Relaxed structures: amorphous Fe51Ni34P15

A learned potential made each cell by melting and quenching, and DFT then relaxed it at 0 K.

A cell of the glass, with its volume free (Fe49Ni33P14), relaxed in r2SCAN:
96
Lattice="10.3276 0 0 0 10.3276 0 0 0 10.3276" pbc="T T T"
P 10.072 2.368 0
P 8.149 6.415 0.031
Ni 1.526 0.923 0.166
Ni 5.52 6.314 0.236
Fe 8.656 8.788 0.26
Ni 5.385 8.835 0.508
Ni 1.472 5.117 0.645
Fe 5.068 1.313 0.75
Fe 7.798 2.72 0.8
Ni 5.409 3.705 0.841
Fe 2.971 3.145 0.999
Ni 0.777 8.781 0.986
Fe 3.159 9.21 1.224
Fe 7.083 0.003 1.324
P 3.711 5.44 1.342
Ni 9.822 6.817 1.487
Ni 9.432 0.857 1.652
Ni 7.177 7.559 1.728
Fe 7.466 4.995 1.796
P 2.983 1.051 1.931
Ni 0.696 2.685 1.981
Ni 2.182 6.977 2.1
Fe 9.799 4.671 2.365
Fe 4.708 7.463 2.396
Ni 1.238 0.064 2.685
Ni 6.459 2.186 2.726
Ni 4.905 10.263 2.747
Fe 9.12 9.017 2.774
Fe 2.164 4.466 2.968
Fe 5.104 4.732 3.047
Fe 4.235 2.535 3.086
Ni 8.711 2.804 3.192
P 0.977 8.325 3.338
P 7.914 0.662 3.369
Fe 8.597 6.725 3.608
P 6.338 6.561 3.7
Ni 3.099 8.821 3.741
Fe 6.553 8.837 3.837
Fe 2.084 2.048 3.876
Ni 0.649 6.203 3.87
Fe 10.092 1.182 4.156
Fe 7.485 4.496 4.192
Fe 3.294 6.242 4.205
Ni 0.361 3.699 4.422
Ni 5.613 3.103 4.916
P 4.641 9.844 4.973
Fe 6.328 0.923 5.103
Fe 3.354 3.913 5.102
Fe 9.879 8.16 5.171
Ni 8.231 9.746 5.234
Fe 1.721 10.312 5.264
Fe 4.854 7.622 5.406
Fe 5.458 5.361 5.469
Fe 9.315 5.376 5.5
Fe 3.68 1.537 5.643
Ni 1.977 7.692 5.583
Ni 8.916 2.64 5.898
Fe 1.561 5.222 5.895
Fe 7.53 7.042 5.901
P 9.867 0.423 6.265
Fe 1.208 2.357 6.253
Fe 6.325 8.999 6.748
P 6.763 2.477 6.777
Ni 7.448 4.517 6.765
Fe 3.412 9.306 6.81
Fe 3.656 6.005 6.922
Ni 0.131 6.826 7.036
Ni 7.893 0.707 7.342
Ni 4.978 3.693 7.299
Ni 0.775 9.259 7.319
Fe 5.163 0.753 7.376
Fe 10.256 4.218 7.435
P 2.763 3.718 7.452
Fe 5.927 6.158 7.735
Fe 8.666 8.651 7.682
P 2.172 7.487 7.802
Ni 2.483 0.96 7.859
Fe 0.096 1.338 8.199
Ni 8.536 6.098 8.181
Fe 8.549 3.018 8.501
Ni 1.701 5.493 8.542
Fe 4.593 8.069 8.513
Fe 6.387 2.174 9.147
Ni 6.936 7.753 9.137
Fe 6.551 10.04 9.145
Fe 3.916 2.339 9.2
Ni 1.514 3.16 9.198
Fe 3.988 4.794 9.348
Fe 2.29 9.183 9.259
P 4.168 10.316 9.331
P 0.058 9.702 9.443
Fe 6.916 4.56 9.457
Fe 0.188 7.203 9.478
Ni 8.563 0.774 9.703
Fe 9.633 4.621 10.141
Fe 3.01 7.106 10.156

A cell of the glass, with its volume free (Fe52Ni34P16), relaxed in r2SCAN:
102
Lattice="10.5376 0 0 0 10.5376 0 0 0 10.5376" pbc="T T T"
Ni 4.293 1.119 0.031
P 10.398 1.475 0.005
Fe 0.33 9.753 0.055
Fe 8.74 3.073 0.303
Ni 2.812 9.608 0.278
Fe 5.703 6.614 0.423
Fe 5.097 9.254 0.509
Ni 6.522 1.826 0.634
Fe 9.761 7.4 0.665
Ni 1.85 1.27 0.798
Fe 8.614 0.424 0.928
P 0.94 6.006 0.885
Fe 7.434 8.807 0.92
Fe 1.19 3.711 1.05
Ni 4.311 4.528 1.101
Fe 3.384 6.758 1.208
P 3.354 2.649 1.396
Ni 7.644 6.463 1.754
Fe 6.881 4.043 1.984
Fe 9.481 4.789 2.025
Fe 1.17 8.119 2.084
P 9.477 9.091 2.069
Ni 9.957 2.154 2.239
Fe 3.822 0.353 2.27
Fe 0.651 0.041 2.402
P 3.303 8.778 2.397
P 7.671 2.022 2.487
Fe 5.477 7.931 2.511
Fe 6.295 10.482 2.559
Fe 5.092 2.505 2.787
Ni 1.306 5.617 2.98
Ni 5.385 5.607 2.98
Ni 9.689 6.992 3.151
P 0.573 3.56 3.364
Fe 3.287 4.212 3.385
Fe 7.682 8.287 3.353
Fe 8.726 0.249 3.492
Fe 2.398 1.832 3.622
Ni 3.406 6.968 3.751
Fe 7.713 5.435 3.928
Ni 1.976 9.748 4.107
Fe 8.809 3.066 4.326
P 1.16 7.395 4.344
Ni 4.465 9.325 4.305
P 4.659 0.942 4.386
Ni 6.847 1.407 4.487
Fe 9.985 9.111 4.552
Fe 0.243 1.22 4.69
Fe 6.001 3.648 4.692
Fe 10.144 5.353 4.866
Ni 5.788 7.28 4.869
P 4.505 5.351 5.1
Fe 6.991 9.571 5.274
Ni 1.222 3.451 5.37
Fe 8.395 7.253 5.363
Fe 3.694 2.875 5.501
Fe 2.236 5.621 5.571
Ni 2.693 8.131 5.85
Fe 8.806 0.591 6.006
Fe 3.154 0.124 6.162
P 8.613 4.28 6.274
Fe 6.625 5.371 6.279
Ni 0.255 7.3 6.331
Fe 0.81 10.068 6.349
Ni 5.351 1.11 6.451
Ni 7.319 2.529 6.633
Ni 4.977 8.967 6.715
Ni 9.842 2.547 6.805
P 6.796 7.691 6.941
Fe 1.593 1.861 6.997
Fe 4.407 6.584 7.03
Ni 9.057 8.886 7.068
Fe 5.174 3.831 7.414
Fe 0.218 4.844 7.365
Fe 2.625 4.155 7.486
Fe 8.634 6.209 7.484
Ni 7.102 10.459 7.617
Fe 2.124 6.685 7.82
P 3.801 1.974 7.863
Ni 2.682 9.054 8.014
Ni 10.323 0.611 8.302
P 0.5 9.098 8.381
Ni 7.915 3.961 8.488
Fe 6.186 5.964 8.605
Fe 4.621 10.291 8.65
Ni 5.936 1.86 8.708
Fe 10.34 7.08 8.783
Fe 2.189 0.622 9.003
Ni 8.345 1.604 8.968
Fe 0.347 3.028 9
Fe 6.322 8.533 8.998
Fe 3.916 5.408 9.343
Ni 4.093 7.735 9.373
Ni 8.763 9.416 9.389
Ni 1.593 5.102 9.527
Ni 3.037 3.09 9.721
Fe 8.02 7.035 9.727
P 6.861 0.08 9.901
Ni 5.777 3.879 9.9
Fe 9.753 5.079 9.923
Fe 1.685 7.694 10.04
P 7.523 4.987 10.522

A cell of the glass, with its volume free (Fe49Ni33P14), relaxed in r2SCAN:
96
Lattice="10.3349 0 0 0 10.3349 0 0 0 10.3349" pbc="T T T"
Fe 1.967 6.054 0.092
Ni 8.233 3.309 0.15
P 8.249 5.507 0.211
Ni 6.978 7.302 0.33
Fe 4.49 6.38 0.353
Fe 2.472 0.104 0.707
Fe 3.622 2.532 0.692
Fe 9.451 0.705 1.047
P 2.61 8.151 0.969
Ni 0.523 8.971 0.963
Fe 1.073 2.051 1.065
Ni 5.336 4.256 1.075
Fe 10.25 4.527 1.162
Fe 5.024 0.637 1.253
Fe 7.346 9.88 1.337
Ni 5.147 8.543 1.479
Ni 7.085 1.88 1.644
Fe 2.618 4.526 1.869
Ni 8.648 6.539 2.099
Fe 0.705 6.676 2.075
Ni 6.08 6.244 2.387
Fe 9.306 2.628 2.511
Fe 7.506 4.313 2.482
Ni 3.327 7.026 2.626
P 7.129 8.108 2.651
Fe 9.324 8.89 2.672
Ni 2.949 1.7 2.751
Fe 0.711 0.51 3.049
Ni 5.127 2.771 3.022
P 4.422 5.08 2.984
Fe 3.593 9.783 2.974
Fe 1.133 3.263 3.265
Ni 8.453 0.58 3.444
Ni 1.363 8.555 3.437
Fe 5.939 0.279 3.491
Fe 9.701 4.897 3.701
P 7.132 2.436 3.896
Ni 5.36 8.156 3.931
Fe 1.659 5.826 4.149
Fe 7.7 6.251 4.42
Fe 9.887 7.281 4.469
Fe 3.394 3.801 4.591
Fe 5.965 4.757 4.639
P 3.219 8.226 4.618
Ni 7.666 8.872 4.707
Ni 4.143 1.317 4.868
P 2.045 1.867 4.876
Ni 4.056 6.275 4.883
Fe 9.905 1.86 4.955
Fe 9.957 9.689 5.286
Ni 2.121 10.054 5.275
Fe 8.367 3.698 5.352
Fe 0.982 3.807 5.585
Fe 7.55 0.895 5.681
Fe 5.451 9.844 5.691
Ni 5.817 2.738 5.813
Fe 1.341 7.724 6.044
Fe 6.038 7.239 6.134
Fe 9.841 5.622 6.29
P 8.335 7.472 6.314
Ni 2.329 5.548 6.398
Ni 3.707 8.101 6.758
Fe 3.301 2.934 6.854
Fe 4.634 5.225 6.906
Fe 7.144 5.202 6.877
Fe 1.102 1.538 6.967
P 9.781 3.139 7.128
Ni 3.501 0.414 7.165
Ni 7.409 9.216 7.424
Fe 9.211 0.579 7.482
P 1.548 9.723 7.484
Fe 9.929 8.389 7.642
Fe 6.175 1.052 7.743
Fe 7.727 2.915 7.918
P 5.456 3.281 7.895
P 5.104 9.354 7.865
Fe 1.398 4.106 8.038
P 0.782 6.364 8.215
Ni 3.147 6.456 8.439
Ni 7.988 6.925 8.44
Fe 5.53 7.058 8.524
Ni 9.31 4.815 8.685
Fe 2.357 1.843 9.009
Ni 10.13 2.449 9.236
Ni 1.524 8.256 9.162
Ni 0.447 0.166 9.319
Fe 3.862 4.248 9.254
Fe 6.425 4.937 9.302
Ni 4.294 0.652 9.404
Fe 7.886 0.974 9.556
Ni 3.871 8.583 9.578
Ni 6.249 9.408 9.683
Fe 8.789 9.005 9.789
Fe 5.892 2.417 9.952
Ni 9.92 6.88 10.098
P 1.738 3.78 10.203

A cell of the glass, with its volume free (Fe53Ni35P16), relaxed in r2SCAN:
104
Lattice="10.6152 0 0 0 10.6152 0 0 0 10.6152" pbc="T T T"
Ni 7.204 1.864 0.081
P 4.737 1.911 0.378
Ni 0.88 3.615 0.358
Fe 9.723 5.59 0.555
Fe 3.768 4.132 0.738
Ni 5.965 7.882 0.658
Fe 8.735 7.946 0.738
P 9.423 1.152 0.864
Ni 7.748 10.248 1.026
Fe 2.551 1.778 1.083
Fe 3.209 8.21 1.11
Ni 1.938 5.794 1.256
Ni 0.748 7.989 1.391
Fe 6.083 3.726 1.48
Fe 1.116 10.514 1.494
Fe 8.864 3.553 1.64
Fe 7.358 5.938 1.561
Ni 3.864 10.546 1.781
P 5.858 9.689 1.993
Fe 4.728 6.101 2.072
Ni 6.08 1.296 2.175
P 2.01 3.54 2.246
Ni 0.297 2.115 2.309
Fe 9.653 9.547 2.351
Fe 9.793 6.812 2.665
Ni 7.455 8.308 2.672
Ni 0.198 4.635 2.763
Ni 8.731 1.233 2.949
Fe 4.111 2.531 2.968
Fe 4.522 8.283 3.134
Ni 2.208 9.352 3.14
P 7.351 2.813 3.331
Fe 3.229 4.907 3.444
Fe 2.179 6.99 3.391
Fe 2.266 1.11 3.591
P 6.539 6.642 3.648
Fe 5.799 4.557 3.718
Fe 8.401 5.003 3.698
Fe 7.015 10.489 3.938
Ni 0.109 0.377 4.06
Fe 0.245 8.45 4.185
Ni 4.335 10.529 4.163
Fe 9.774 3.077 4.518
Fe 1.886 3.293 4.622
P 8.917 9.536 4.604
Fe 5.738 1.86 4.677
Ni 8.577 7.305 4.721
Fe 0.301 5.892 4.771
Fe 4.479 6.515 4.91
Ni 6.328 8.426 4.933
Ni 4.294 3.687 5.302
Fe 7.284 3.643 5.504
P 4.284 8.789 5.523
Ni 2.088 9.947 5.515
Fe 8.273 1.177 5.651
Ni 6.734 6.042 5.788
P 1.582 7.67 5.842
Fe 3.531 1.406 5.899
Fe 2.587 5.436 5.909
Fe 0.698 1.754 6.057
Fe 9.027 5.298 6.199
Fe 5.816 0.063 6.335
Fe 10.473 10.044 6.305
Fe 0.546 4.16 6.504
Ni 7.912 9.276 6.536
Fe 9.953 7.687 6.614
Fe 5.817 2.527 7.057
Fe 4.897 5.078 7.09
Fe 9.055 2.945 7.191
Ni 2.874 3.212 7.197
Ni 5.726 8.03 7.239
Fe 3.628 9.759 7.421
Fe 3.459 7.21 7.461
Fe 0.967 6.283 7.599
Ni 7.921 7.024 7.661
Ni 7.185 4.698 7.76
Fe 1.917 0.853 7.932
Fe 1.366 8.878 7.904
Ni 10.061 0.964 8.11
Fe 7.631 0.575 8.22
P 9.333 9.419 8.195
Ni 4.489 1.265 8.48
Ni 0.741 3.177 8.527
P 5.649 9.922 8.469
Ni 9.517 5.119 8.597
P 7.305 2.774 8.751
Fe 3.025 5.093 8.76
Ni 5.824 6.303 9.108
Ni 10.106 7.589 9.266
Fe 5.179 3.755 9.373
Fe 7.42 8.842 9.383
Fe 2.847 2.604 9.531
Ni 4.407 8.407 9.454
P 0.813 5.357 9.708
Fe 2.147 7.239 9.71
Fe 9.385 2.8 9.843
P 7.956 6.546 9.781
Fe 3.034 10.497 9.968
Ni 0.737 1.266 10.145
P 1.191 9.198 10.211
Fe 7.527 4.432 10.279
Ni 9.762 9.935 10.291
P 4.147 6.367 10.506
Ni 5.546 10.522 10.536
